Relaxed point defects in Mg2CdSe3 (Cc)

Each is one defect in a periodic cell, named by the atoms that it adds and removes. Nearby atoms may have rearranged, and its site needn't be the most stable one. Unless it was free, the lattice is the bulk crystal's, which may come from another functional.

Mg in place of one Se atom (Cd8Mg17Se23, charge +2), relaxed in r2SCAN:
48
Lattice="-6.1147 -6.37 6.9552 6.1147 -6.37 -6.9552 8.5948 -6.37 6.9158" pbc="T T T"
Mg 4.866 -7.4 -3.44
Se 7.294 -7.55 -2.66
Se 3.606 -9.62 -2.555
Se 3.713 -5.323 -2.533
Mg 7.355 -11.738 0.01
Mg 3.85 -9.312 0.027
Cd 0.016 -7.486 0.003
Cd 7.363 -7.48 0.018
Mg 3.677 -5.211 0.039
Mg 0.1 -3.178 0.025
Se 9.791 -11.621 0.812
Se 6.136 -5.261 0.794
Se 6.146 -9.658 0.925
Se 2.52 -7.38 0.916
Se 2.485 -3.113 0.923
Cd -1.019 -5.427 3.32
Mg 6.14 -13.801 3.43
Cd 6.029 -5.287 3.415
Cd 9.808 -11.658 3.458
Mg -1.238 -9.608 3.497
Mg 6.168 -9.574 3.494
Mg 2.519 -7.422 3.485
Mg 2.521 -3.23 3.467
Cd 2.416 -11.678 3.929
Se 8.556 -13.846 4.276
Se 4.969 -11.686 4.344
Se -2.485 -7.459 4.299
Se 4.939 -7.495 4.313
Se 4.929 -15.855 4.372
Se 8.566 -9.505 4.373
Se 1.177 -9.445 4.354
Se 1.354 -5.322 4.392
Mg -3.566 -5.402 5.336
Mg 4.972 -15.95 6.929
Mg 4.918 -11.674 6.927
Mg 8.421 -18.187 6.954
Mg 1.137 -9.458 6.958
Cd 4.876 -7.456 6.968
Cd -2.758 -6.917 7.469
Se 3.778 -13.821 7.746
Se 7.375 -11.629 7.658
Se 7.406 -16.048 7.841
Se 3.595 -9.633 7.773
Se -0.081 -7.374 7.839
Se 7.389 -7.531 7.887
Mg 3.692 -13.95 10.261
Mg 3.62 -9.491 10.298
Se 2.624 -11.727 11.319

Mg in place of one Se atom (Cd8Mg17Se23, charge +4), loosely relaxed in r2SCAN:
48
Lattice="-6.1147 -6.37 6.9552 6.1147 -6.37 -6.9552 8.5948 -6.37 6.9158" pbc="T T T"
Mg 8.636 -9.457 -3.371
Mg 4.912 -7.41 -3.288
Se 7.363 -7.376 -2.647
Se 3.787 -5.24 -2.573
Se 3.49 -9.472 -2.416
Mg 1.214 -9.676 -0.909
Mg 4.405 -10.515 -0.261
Mg 4.015 -4.797 -0.134
Cd 7.495 -7.338 -0.028
Mg 0.079 -3.173 0.007
Mg 7.559 -11.514 0.167
Se 2.33 -11.495 0.812
Se 9.958 -11.596 0.913
Se 6.251 -9.471 0.971
Se 2.427 -3.251 1.013
Mg 6.2 -13.759 3.412
Mg -1.153 -9.511 3.433
Mg 6.155 -9.509 3.525
Cd -1.263 -5.341 3.537
Cd 6.145 -5.112 3.532
Cd 2.521 -11.557 3.57
Cd 9.859 -11.579 3.56
Mg 2.48 -7.241 4.141
Se 5.044 -11.659 4.32
Se 1.219 -9.386 4.332
Se 4.966 -7.354 4.267
Se 4.936 -15.726 4.429
Se 8.73 -13.953 4.356
Se 8.571 -9.442 4.399
Se -2.46 -7.503 4.375
Se 1.204 -5.106 4.52
Cd 7.802 -13.6 6.771
Mg 4.809 -11.616 6.851
Mg 1.157 -9.4 6.912
Cd 4.998 -7.388 6.914
Mg 8.453 -18.435 7.007
Mg 4.977 -15.875 6.975
Cd -2.504 -7.462 7.037
Se 3.599 -9.519 7.604
Se 7.556 -16.021 7.728
Se 0.124 -11.543 7.847
Se 7.21 -11.43 7.848
Se 0.046 -7.234 7.807
Se 3.858 -13.748 7.877
Se 7.367 -7.641 8.027
Mg 3.736 -9.655 10.043
Mg 3.724 -13.792 10.423
Se 2.599 -11.6 11.397

Mg in place of one Se atom (Cd8Mg17Se23, charge -2), relaxed in r2SCAN:
48
Lattice="-6.1147 -6.37 6.9552 6.1147 -6.37 -6.9552 8.5948 -6.37 6.9158" pbc="T T T"
Mg 4.987 -7.46 -3.519
Mg 8.584 -9.565 -3.433
Se 3.692 -9.547 -2.664
Se 7.35 -7.48 -2.615
Se 3.77 -5.335 -2.587
Cd 7.18 -7.597 -0.024
Mg 3.726 -5.339 0.008
Mg 0.11 -3.077 -0.021
Mg 7.202 -11.735 0.088
Cd 0.008 -7.498 0.061
Mg 0.715 -11.547 0.429
Mg 3.204 -9.787 0.462
Cd 3.023 -13.428 0.764
Se 9.73 -11.632 0.806
Se 6.155 -5.268 0.837
Se 5.87 -9.701 0.948
Se 2.488 -7.352 0.984
Se 2.412 -3.428 0.979
Cd 2.398 -11.533 2.894
Cd -1.015 -5.231 3.2
Mg 6.095 -13.75 3.489
Cd 9.84 -11.674 3.473
Mg -1.145 -9.561 3.482
Mg 6.107 -9.627 3.505
Cd 6.203 -5.315 3.484
Mg 2.434 -7.422 3.555
Se -2.45 -7.399 3.944
Se 8.565 -13.86 4.29
Se 8.576 -9.475 4.299
Se 4.917 -7.485 4.331
Se 4.932 -15.893 4.384
Se 4.883 -11.676 4.364
Se 1.183 -9.431 4.487
Se 1.302 -5.297 4.465
Mg -3.35 -5.499 5.4
Mg 4.824 -11.676 6.889
Mg 4.974 -15.961 6.952
Mg 1.173 -9.441 7.02
Cd 5.046 -7.4 6.999
Se 7.338 -11.557 7.523
Se 3.668 -13.855 7.683
Se 7.407 -16.085 7.815
Se 3.663 -9.558 7.822
Se 7.596 -7.291 7.787
Se -0.122 -7.426 7.907
Mg 3.664 -13.838 10.206
Mg 3.72 -9.541 10.377
Se 2.663 -11.714 11.333

Mg in place of one Se atom (Cd8Mg17Se23, charge -4), loosely relaxed in r2SCAN:
48
Lattice="-6.1147 -6.37 6.9552 6.1147 -6.37 -6.9552 8.5948 -6.37 6.9158" pbc="T T T"
Mg 4.966 -7.315 -3.648
Se 3.623 -9.234 -2.799
Se 7.347 -7.611 -2.77
Se 3.718 -5.294 -2.628
Cd 3.609 -12.298 -0.199
Mg 3.464 -9.504 -0.155
Mg 0.764 -11.304 -0.099
Cd 7.431 -7.424 -0.095
Mg 3.698 -5.166 -0.059
Mg 11.043 -9.597 0.006
Mg 7.085 -11.757 0.058
Cd -0.011 -7.39 0.145
Mg -0.049 -3.21 0.057
Se 6.129 -5.239 0.733
Se 9.686 -11.632 0.808
Se 6.094 -9.478 0.816
Se 2.551 -7.236 0.869
Se 2.349 -3.286 0.992
Mg 2.035 -13.52 1.699
Cd 2.913 -10.896 2.293
Mg 6.011 -9.68 3.404
Mg -1.184 -9.575 3.38
Mg 2.444 -7.621 3.419
Cd 6.099 -5.341 3.408
Mg 6.125 -13.815 3.533
Cd 9.768 -11.664 3.467
Mg 2.374 -3.456 3.559
Cd -1.398 -5.343 4.086
Se -2.607 -7.718 4.213
Se 4.871 -7.539 4.305
Se 4.827 -15.933 4.38
Se 8.569 -13.867 4.37
Se 1.154 -9.582 4.365
Se 8.457 -9.517 4.357
Se 5.051 -11.748 4.51
Se 1.292 -5.53 4.461
Mg 1.292 -9.498 6.903
Mg 5.06 -11.692 7.011
Cd 5.01 -7.42 7.005
Se 7.373 -16.047 7.727
Se 7.615 -7.242 7.666
Se 3.79 -13.811 7.801
Se 3.715 -9.634 7.808
Se 0.145 -7.561 7.988
Se 7.379 -11.599 8.051
Mg 3.635 -13.837 10.378
Mg 3.688 -9.559 10.39
Se 2.493 -11.677 11.197

Mg in place of one Se atom (Cd8Mg17Se23, charge +3, atomic moments summing to 0.3 μB), relaxed in r2SCAN:
48
Lattice="-6.1147 -6.37 6.9552 6.1147 -6.37 -6.9552 8.5948 -6.37 6.9158" pbc="T T T"
Mg 4.873 -7.38 -3.48
Mg 8.65 -9.566 -3.438
Se 3.607 -9.616 -2.56
Se 7.267 -7.557 -2.621
Se 3.706 -5.337 -2.52
Mg 4.002 -9.013 -0.096
Mg 7.402 -11.685 -0.003
Mg 3.651 -5.244 0.048
Mg 0.038 -3.181 -0.014
Cd 7.376 -7.477 0.057
Se 9.818 -11.609 0.815
Se 6.115 -5.255 0.78
Se 6.147 -9.659 0.939
Se 2.486 -7.363 0.948
Se 2.406 -3.204 0.955
Cd -0.968 -5.349 3.341
Mg 9.733 -15.841 3.357
Cd 5.994 -5.278 3.384
Mg 6.121 -13.784 3.484
Cd 9.812 -11.663 3.45
Mg -1.22 -9.655 3.499
Mg 6.139 -9.577 3.504
Mg 2.537 -7.427 3.512
Cd 2.389 -11.678 4.086
Se 8.551 -13.835 4.275
Se 4.953 -7.484 4.33
Se -2.482 -7.438 4.263
Se 4.938 -15.85 4.393
Se 4.951 -11.68 4.368
Se 8.548 -9.524 4.36
Se 1.166 -9.426 4.383
Se 1.386 -5.312 4.402
Mg -3.573 -5.385 5.411
Mg 7.986 -18.125 6.807
Cd 8.607 -13.829 6.897
Mg 4.948 -11.675 6.941
Mg 4.919 -15.89 6.956
Mg 1.207 -9.495 6.971
Cd -2.35 -7.547 7.023
Cd 4.826 -7.482 6.981
Se 7.379 -11.628 7.691
Se 3.765 -13.778 7.789
Se 3.62 -9.666 7.802
Se 7.346 -15.968 7.859
Se 7.361 -7.535 7.865
Se 0.089 -7.379 7.88
Mg 3.633 -13.946 10.29
Se 2.633 -11.711 11.326

Mg in place of one Se atom (Cd8Mg17Se23, charge +1, atomic moments summing to 0.4 μB), relaxed in r2SCAN:
48
Lattice="-6.1147 -6.37 6.9552 6.1147 -6.37 -6.9552 8.5948 -6.37 6.9158" pbc="T T T"
Mg 4.903 -7.403 -3.442
Se 3.625 -9.609 -2.618
Se 7.264 -7.598 -2.561
Se 3.724 -5.316 -2.536
Mg 7.312 -11.748 0.013
Mg 3.791 -9.309 -0.025
Mg 3.664 -5.168 0.046
Mg 0.088 -3.149 0.033
Mg 0.005 -11.744 0.107
Cd 7.324 -7.479 0.066
Se 9.769 -11.612 0.806
Se 6.121 -5.24 0.822
Cd 3.23 -13.095 0.943
Se 6.078 -9.676 0.941
Se 2.508 -7.354 0.901
Se 2.466 -3.077 0.923
Cd -1.005 -5.447 3.31
Mg 6.132 -13.775 3.407
Cd 2.472 -11.837 3.375
Cd 6.059 -5.281 3.449
Cd 9.821 -11.664 3.459
Mg -1.179 -9.599 3.509
Mg 6.151 -9.62 3.52
Mg 2.504 -7.499 3.484
Mg 2.477 -3.231 3.476
Se 8.56 -13.857 4.262
Se 1.254 -9.59 4.297
Se -2.465 -7.469 4.3
Se 4.943 -7.502 4.308
Se 4.917 -15.846 4.364
Se 4.975 -11.701 4.392
Se 8.569 -9.51 4.371
Se 1.367 -5.374 4.391
Mg -3.49 -5.428 5.368
Mg 4.962 -15.94 6.922
Cd 8.591 -13.826 6.908
Mg 4.869 -11.67 6.93
Mg 1.14 -9.472 6.896
Cd 4.902 -7.432 6.963
Se 7.348 -11.601 7.655
Se 7.403 -16.027 7.841
Se 3.755 -13.827 7.772
Se 3.589 -9.599 7.779
Se -0.128 -7.389 7.803
Se 7.425 -7.453 7.87
Mg 3.716 -13.949 10.285
Mg 3.629 -9.517 10.308
Se 2.645 -11.738 11.341

Mg in place of one Se atom (Cd8Mg17Se23, charge -1, atomic moments summing to 0.3 μB), relaxed in r2SCAN:
48
Lattice="-6.1147 -6.37 6.9552 6.1147 -6.37 -6.9552 8.5948 -6.37 6.9158" pbc="T T T"
Mg 4.954 -7.476 -3.452
Mg 8.598 -9.55 -3.428
Se 7.376 -7.413 -2.707
Se 3.762 -5.342 -2.554
Se 3.659 -9.595 -2.535
Cd 7.223 -7.541 -0.095
Mg 3.717 -5.323 0.041
Mg 0.093 -3.095 -0.015
Mg 7.221 -11.721 0.077
Cd -0.003 -7.492 0.071
Mg 0.618 -11.684 0.432
Mg 3.304 -9.789 0.523
Se 9.736 -11.624 0.815
Se 5.924 -9.66 0.919
Se 6.159 -5.272 0.858
Se 2.488 -7.375 0.986
Se 2.428 -3.346 0.973
Cd 2.399 -11.428 2.891
Cd -1.017 -5.248 3.211
Mg 9.814 -15.899 3.439
Mg 6.1 -13.74 3.497
Cd 9.842 -11.672 3.481
Mg -1.138 -9.594 3.481
Mg 6.121 -9.623 3.492
Cd 6.175 -5.311 3.503
Mg 2.439 -7.409 3.561
Se -2.456 -7.431 3.904
Se 8.56 -13.852 4.303
Se 4.858 -11.665 4.334
Se 8.572 -9.479 4.312
Se 4.924 -7.49 4.334
Se 4.942 -15.881 4.391
Se 1.18 -9.414 4.499
Se 1.303 -5.275 4.452
Mg -3.394 -5.537 5.296
Mg 4.812 -11.668 6.871
Mg 5 -15.968 6.958
Mg 1.161 -9.444 7.032
Cd 5.001 -7.406 6.997
Se 7.325 -11.562 7.539
Cd -2.982 -7.065 7.528
Se 3.677 -13.854 7.666
Se 7.45 -16.118 7.813
Se 3.648 -9.568 7.845
Se 7.541 -7.354 7.848
Se -0.14 -7.403 7.905
Mg 3.647 -13.866 10.188
Se 2.678 -11.726 11.385

Mg in place of one Se atom (Cd8Mg17Se23, charge -3, atomic moments summing to 0.3 μB), relaxed in r2SCAN:
48
Lattice="-6.1147 -6.37 6.9552 6.1147 -6.37 -6.9552 8.5948 -6.37 6.9158" pbc="T T T"
Mg 4.93 -7.382 -3.573
Se 3.618 -9.34 -2.696
Se 7.322 -7.656 -2.716
Se 3.741 -5.305 -2.601
Cd 3.504 -12.389 -0.282
Cd 7.453 -7.366 -0.069
Mg 0.606 -11.542 0.018
Mg 3.673 -9.588 -0.026
Mg 3.702 -5.224 -0.021
Mg -0.006 -3.207 0.028
Mg 7.239 -11.714 0.088
Cd 0.027 -7.421 0.081
Se 9.768 -11.618 0.803
Se 6.137 -5.214 0.787
Se 6.191 -9.479 0.868
Se 2.567 -7.327 0.871
Se 2.354 -3.33 1.026
Mg 1.963 -13.578 1.742
Cd 2.624 -10.906 2.285
Mg 9.8 -15.918 3.44
Mg -1.126 -9.6 3.392
Mg 6.091 -9.623 3.443
Mg 2.431 -7.562 3.449
Mg 6.07 -13.736 3.494
Cd 9.806 -11.662 3.468
Cd 6.155 -5.299 3.46
Mg 2.397 -3.463 3.6
Cd -1.365 -5.343 3.707
Se -2.506 -7.666 4.191
Se 8.536 -13.847 4.311
Se 4.885 -7.494 4.288
Se 4.856 -15.891 4.377
Se 4.92 -11.66 4.386
Se 1.179 -9.524 4.432
Se 8.53 -9.492 4.352
Se 1.228 -5.503 4.47
Mg 4.982 -15.934 6.947
Mg 4.957 -11.649 6.901
Mg 1.21 -9.416 6.959
Cd 4.98 -7.455 6.973
Se 7.426 -16.059 7.729
Se 7.552 -7.324 7.724
Se 3.82 -13.79 7.799
Se 3.654 -9.614 7.826
Se 7.337 -11.611 7.859
Se 0.007 -7.428 7.931
Mg 3.707 -13.81 10.379
Se 2.553 -11.679 11.268

Cd in place of one Se atom (Cd9Mg16Se23, charge +2), relaxed in r2SCAN:
48
Lattice="-6.1147 -6.37 6.9552 6.1147 -6.37 -6.9552 8.5948 -6.37 6.9158" pbc="T T T"
Mg 4.862 -7.383 -3.481
Se 7.288 -7.535 -2.658
Se 3.621 -9.528 -2.608
Se 3.705 -5.313 -2.548
Cd 2.472 -11.71 -0.816
Mg 3.859 -9.242 -0.062
Mg 7.388 -11.672 -0.03
Cd 7.348 -7.465 0.028
Mg 3.656 -5.307 0.016
Se 9.801 -11.609 0.803
Se 6.106 -5.24 0.773
Se 6.122 -9.649 0.911
Se 2.491 -7.406 0.93
Se 2.401 -3.261 0.924
Cd 9.799 -11.653 3.448
Cd -1.11 -5.296 3.41
Cd 6.068 -5.285 3.407
Mg 6.131 -13.807 3.48
Mg -1.233 -9.62 3.471
Mg 6.147 -9.552 3.48
Mg 2.499 -7.412 3.492
Mg 2.509 -3.21 3.49
Cd 2.427 -11.672 4.027
Se 8.564 -13.848 4.261
Se 8.556 -9.488 4.338
Se -2.476 -7.463 4.253
Se 4.915 -7.481 4.3
Se 4.905 -15.856 4.364
Se 4.985 -11.677 4.356
Se 1.171 -9.44 4.37
Se 1.325 -5.308 4.374
Mg 8.202 -18.072 6.828
Mg 4.91 -15.897 6.931
Cd 8.604 -13.81 6.894
Mg 4.955 -11.682 6.941
Mg 8.612 -9.533 6.888
Cd -2.265 -7.718 6.922
Mg 1.247 -9.51 6.964
Cd 4.88 -7.452 6.955
Se 7.38 -11.614 7.711
Se 7.334 -15.956 7.828
Se 3.751 -13.782 7.785
Se 3.66 -9.643 7.79
Se 7.407 -7.472 7.841
Se 0.112 -7.393 7.868
Mg 3.659 -13.857 10.32
Mg 3.663 -9.519 10.329
Se 2.556 -11.688 11.263

Cd in place of one Se atom (Cd9Mg16Se23, charge +4), relaxed in r2SCAN:
48
Lattice="-6.1147 -6.37 6.9552 6.1147 -6.37 -6.9552 8.5948 -6.37 6.9158" pbc="T T T"
Mg 4.943 -7.251 -3.533
Mg 8.656 -9.535 -3.401
Se 3.659 -9.495 -2.597
Se 7.263 -7.551 -2.571
Se 3.677 -5.329 -2.485
Mg 4.106 -8.866 -0.16
Mg 7.438 -11.671 -0.005
Cd 0.018 -7.439 -0.009
Mg 0.018 -3.169 -0.016
Cd 7.37 -7.483 0.113
Mg 3.581 -5.299 0.087
Se 9.844 -11.604 0.82
Se 6.069 -5.246 0.756
Se 6.142 -9.681 0.946
Se 2.473 -7.423 0.981
Se 2.378 -3.229 0.986
Cd -0.877 -5.301 3.343
Cd 5.79 -5.285 3.325
Mg 9.704 -15.763 3.367
Cd 9.8 -11.654 3.441
Mg 6.101 -13.778 3.507
Mg -1.159 -9.758 3.464
Mg 6.121 -9.589 3.505
Mg 2.537 -7.468 3.541
Cd 2.393 -11.68 4.178
Se 8.525 -13.793 4.3
Se -2.453 -7.484 4.286
Se 4.933 -15.836 4.427
Se 4.945 -11.68 4.392
Se 8.52 -9.547 4.375
Se 1.155 -9.436 4.443
Se 4.946 -7.506 4.359
Se 1.439 -5.317 4.414
Cd -3.593 -5.328 5.098
Mg 7.741 -18.068 6.697
Cd -2.047 -8.056 6.838
Mg 4.885 -15.847 6.993
Mg 4.974 -11.675 6.955
Mg 1.271 -9.512 7.027
Cd 4.837 -7.489 7.012
Se 7.39 -11.619 7.722
Se 3.754 -13.741 7.832
Se 3.665 -9.675 7.835
Se 7.394 -7.489 7.839
Se 7.321 -15.925 7.863
Se 0.15 -7.379 7.904
Mg 3.572 -13.98 10.314
Se 2.521 -11.686 11.272

Cd in place of one Se atom (Cd9Mg16Se23, charge -2), relaxed in r2SCAN:
48
Lattice="-6.1147 -6.37 6.9552 6.1147 -6.37 -6.9552 8.5948 -6.37 6.9158" pbc="T T T"
Mg 4.979 -7.435 -3.484
Se 7.435 -7.35 -2.845
Se 3.728 -5.31 -2.677
Se 3.684 -9.462 -2.47
Cd 7.413 -7.445 -0.236
Mg 3.647 -5.346 -0.133
Cd 2.186 -11.892 -0.027
Mg 7.326 -11.728 0.023
Mg 0.02 -3.13 0.014
Cd -0.034 -7.407 0.051
Mg 3.657 -9.461 0.254
Se 6.07 -5.288 0.625
Se 9.786 -11.609 0.777
Se 6.21 -9.563 0.841
Se 2.459 -7.327 0.917
Se 2.35 -3.506 0.953
Cd 3.214 -11.268 2.511
Cd 5.901 -5.282 3.242
Cd 9.801 -11.637 3.443
Mg 6.186 -9.568 3.426
Mg 9.868 -15.972 3.502
Mg 6.218 -13.816 3.469
Mg -1.195 -9.492 3.519
Mg 2.385 -7.513 3.476
Mg 2.341 -3.22 3.496
Cd -1.256 -5.342 3.595
Se 1.251 -9.634 4.248
Se 4.849 -7.513 4.25
Se 4.818 -15.837 4.317
Se 8.641 -13.872 4.316
Se 5.188 -11.693 4.434
Se 8.594 -9.444 4.351
Se 1.286 -5.37 4.428
Se -2.475 -7.48 4.491
Mg 8.179 -17.974 6.623
Mg 1.311 -9.62 6.795
Mg 4.836 -15.847 6.9
Cd 4.849 -7.494 6.92
Mg 4.963 -11.694 6.956
Se 7.218 -15.916 7.814
Se 7.352 -11.57 7.837
Se 7.35 -7.413 7.784
Se 3.734 -13.76 7.854
Se 3.682 -9.668 7.854
Se 0.303 -7.555 7.883
Cd -2.455 -7.5 7.976
Mg 3.751 -13.738 10.459
Se 2.288 -11.656 11.021

Cd in place of one Se atom (Cd9Mg16Se23, charge -4), relaxed in r2SCAN:
48
Lattice="-6.1147 -6.37 6.9552 6.1147 -6.37 -6.9552 8.5948 -6.37 6.9158" pbc="T T T"
Mg 4.975 -7.415 -3.547
Se 3.704 -9.47 -2.598
Se 7.346 -7.457 -2.627
Se 3.769 -5.303 -2.63
Mg 7.323 -11.674 -0.027
Mg 0.064 -11.608 -0.028
Cd 7.262 -7.599 -0.017
Mg 3.579 -5.362 -0.022
Mg 0.131 -2.962 -0.032
Mg 3.23 -10.062 0.076
Cd 0.031 -7.382 0.101
Se 9.771 -11.555 0.749
Se 6.042 -5.303 0.737
Se 2.493 -3.247 0.812
Se 5.931 -9.718 0.895
Se 2.535 -7.548 0.886
Cd 4.063 -12.471 1.792
Cd 1.515 -11.544 2.348
Mg -1.053 -9.633 3.323
Mg 2.434 -3.093 3.341
Cd 9.862 -11.6 3.416
Mg 2.422 -7.439 3.447
Cd 6.025 -5.271 3.371
Mg 6.163 -9.623 3.451
Cd -1.177 -5.282 3.481
Mg 6.369 -13.828 3.554
Se -2.308 -7.551 4.134
Se 4.873 -7.517 4.244
Se 4.862 -15.801 4.304
Se 8.776 -13.859 4.335
Se 8.6 -9.419 4.285
Se 1.367 -5.26 4.344
Se 5.201 -11.746 4.439
Se 1.257 -9.449 4.418
Cd -3.664 -6.62 6.558
Mg 4.817 -15.803 6.871
Mg 4.997 -11.714 6.95
Mg 1.209 -9.59 6.928
Cd 4.789 -7.501 6.914
Se 7.211 -15.903 7.652
Se 7.443 -11.479 7.719
Se 7.265 -7.38 7.737
Se 3.638 -9.716 7.83
Se 3.703 -13.738 7.877
Se 0.34 -7.449 7.963
Mg 3.796 -9.616 10.401
Mg 3.807 -13.699 10.485
Se 2.395 -11.62 11.177

Cd in place of one Se atom (Cd9Mg16Se23, charge +3, atomic moments summing to 0.4 μB), relaxed in r2SCAN:
48
Lattice="-6.1147 -6.37 6.9552 6.1147 -6.37 -6.9552 8.5948 -6.37 6.9158" pbc="T T T"
Mg 4.884 -7.345 -3.479
Mg 8.646 -9.561 -3.439
Se 3.624 -9.566 -2.604
Se 7.275 -7.548 -2.621
Se 3.693 -5.321 -2.514
Mg 3.967 -9.076 -0.114
Mg 7.412 -11.672 -0.027
Cd 7.352 -7.477 0.062
Mg 3.64 -5.294 0.053
Se 9.818 -11.608 0.813
Se 6.104 -5.243 0.782
Se 6.132 -9.667 0.927
Se 2.481 -7.405 0.946
Se 2.391 -3.238 0.947
Cd 9.798 -11.655 3.449
Cd -1.002 -5.298 3.359
Cd 5.973 -5.284 3.388
Mg 6.12 -13.791 3.489
Mg -1.212 -9.666 3.491
Mg 6.141 -9.57 3.493
Mg 2.523 -7.436 3.51
Cd 2.407 -11.677 4.118
Se -2.477 -7.434 4.24
Se 8.555 -13.839 4.264
Se 8.551 -9.502 4.346
Se 4.937 -7.492 4.328
Se 4.926 -15.846 4.396
Se 4.968 -11.677 4.37
Se 1.164 -9.434 4.399
Se 1.376 -5.312 4.382
Cd -3.615 -5.357 5.73
Mg 7.972 -18.077 6.78
Cd 8.605 -13.813 6.885
Mg 4.96 -11.676 6.944
Mg 8.613 -9.534 6.885
Cd -2.19 -7.835 6.864
Mg 4.898 -15.876 6.961
Mg 1.242 -9.503 6.986
Cd 4.854 -7.47 6.981
Se 7.386 -11.616 7.696
Se 3.747 -13.763 7.794
Se 3.65 -9.658 7.802
Se 7.326 -15.937 7.858
Se 7.391 -7.493 7.858
Se 0.114 -7.377 7.878
Mg 3.628 -13.897 10.304
Mg 3.642 -9.483 10.317
Se 2.574 -11.689 11.29

Cd in place of one Se atom (Cd9Mg16Se23, charge -1, atomic moments summing to 0.4 μB), relaxed in r2SCAN:
48
Lattice="-6.1147 -6.37 6.9552 6.1147 -6.37 -6.9552 8.5948 -6.37 6.9158" pbc="T T T"
Mg 4.986 -7.345 -3.599
Se 3.723 -9.402 -2.715
Se 3.747 -5.281 -2.665
Se 7.355 -7.549 -2.643
Mg 10.95 -9.508 -0.058
Mg 3.761 -9.137 -0.149
Mg 3.661 -5.193 -0.113
Mg 7.303 -11.754 -0.007
Cd 7.379 -7.478 -0.001
Cd 2.192 -11.167 0.594
Se 6.089 -5.251 0.663
Se 9.752 -11.621 0.773
Se 6.1 -9.637 0.855
Se 2.477 -7.205 0.865
Se 2.337 -3.331 0.934
Cd 2.93 -12.142 3.096
Cd 6.022 -5.299 3.297
Mg 6.231 -13.869 3.405
Cd 9.816 -11.658 3.435
Mg 6.162 -9.595 3.43
Mg 2.442 -7.562 3.412
Mg -1.178 -9.483 3.521
Mg 2.4 -3.311 3.486
Cd -1.235 -5.37 3.594
Se 1.323 -9.742 4.141
Se 4.883 -7.516 4.227
Se 4.856 -15.87 4.317
Se 8.641 -13.895 4.269
Se 8.575 -9.487 4.341
Se 5.205 -11.745 4.445
Se 1.305 -5.447 4.396
Se -2.458 -7.478 4.61
Mg 8.289 -17.942 6.634
Mg 1.284 -9.59 6.727
Cd 8.567 -13.805 6.925
Mg 8.563 -9.535 6.921
Cd 4.87 -7.465 6.899
Mg 4.942 -11.707 6.979
Cd -2.62 -7.3 7.638
Se 7.388 -7.374 7.705
Se 7.208 -15.906 7.827
Se 7.342 -11.615 7.834
Se 3.649 -9.641 7.771
Se 0.136 -7.545 7.798
Se 3.75 -13.792 7.887
Mg 3.761 -9.587 10.356
Mg 3.789 -13.806 10.483
Se 2.435 -11.679 11.066

Cd in place of one Se atom (Cd9Mg16Se23, charge -3, atomic moments summing to 0.3 μB), relaxed in r2SCAN:
48
Lattice="-6.1147 -6.37 6.9552 6.1147 -6.37 -6.9552 8.5948 -6.37 6.9158" pbc="T T T"
Mg 4.917 -7.474 -3.49
Se 7.359 -7.353 -2.779
Se 3.761 -5.322 -2.626
Se 3.67 -9.538 -2.518
Cd 7.275 -7.511 -0.164
Mg 0.05 -11.704 -0.001
Mg 7.355 -11.672 -0.034
Mg 3.596 -5.338 -0.036
Mg 0.058 -3.07 -0.012
Mg 3.335 -9.952 0.144
Cd 0.03 -7.445 0.107
Se 6.047 -5.295 0.747
Se 9.79 -11.567 0.761
Se 6.015 -9.647 0.849
Se 2.448 -3.254 0.8
Se 2.543 -7.503 0.909
Cd 4.19 -12.293 1.73
Cd 1.627 -11.307 2.289
Mg 2.419 -3.082 3.334
Cd 9.853 -11.602 3.428
Mg -1.112 -9.616 3.35
Mg 6.173 -9.598 3.43
Cd 6.039 -5.28 3.391
Mg 2.419 -7.42 3.474
Cd -1.199 -5.331 3.503
Mg 6.381 -13.84 3.561
Se -2.396 -7.561 4.147
Se 4.854 -15.807 4.285
Se 8.783 -13.87 4.346
Se 8.592 -9.427 4.302
Se 4.873 -7.515 4.263
Se 1.347 -5.237 4.342
Se 5.203 -11.74 4.398
Se 1.201 -9.406 4.436
Cd -3.648 -6.791 6.668
Mg 4.833 -15.822 6.852
Mg 4.975 -11.723 6.916
Mg 1.221 -9.582 6.947
Cd 4.8 -7.497 6.929
Se 7.217 -15.961 7.67
Se 7.403 -11.561 7.743
Se 3.671 -13.753 7.804
Se 3.653 -9.717 7.834
Se 7.27 -7.448 7.794
Se 0.349 -7.436 7.972
Mg 3.754 -13.723 10.399
Mg 3.774 -9.633 10.407
Se 2.413 -11.651 11.215
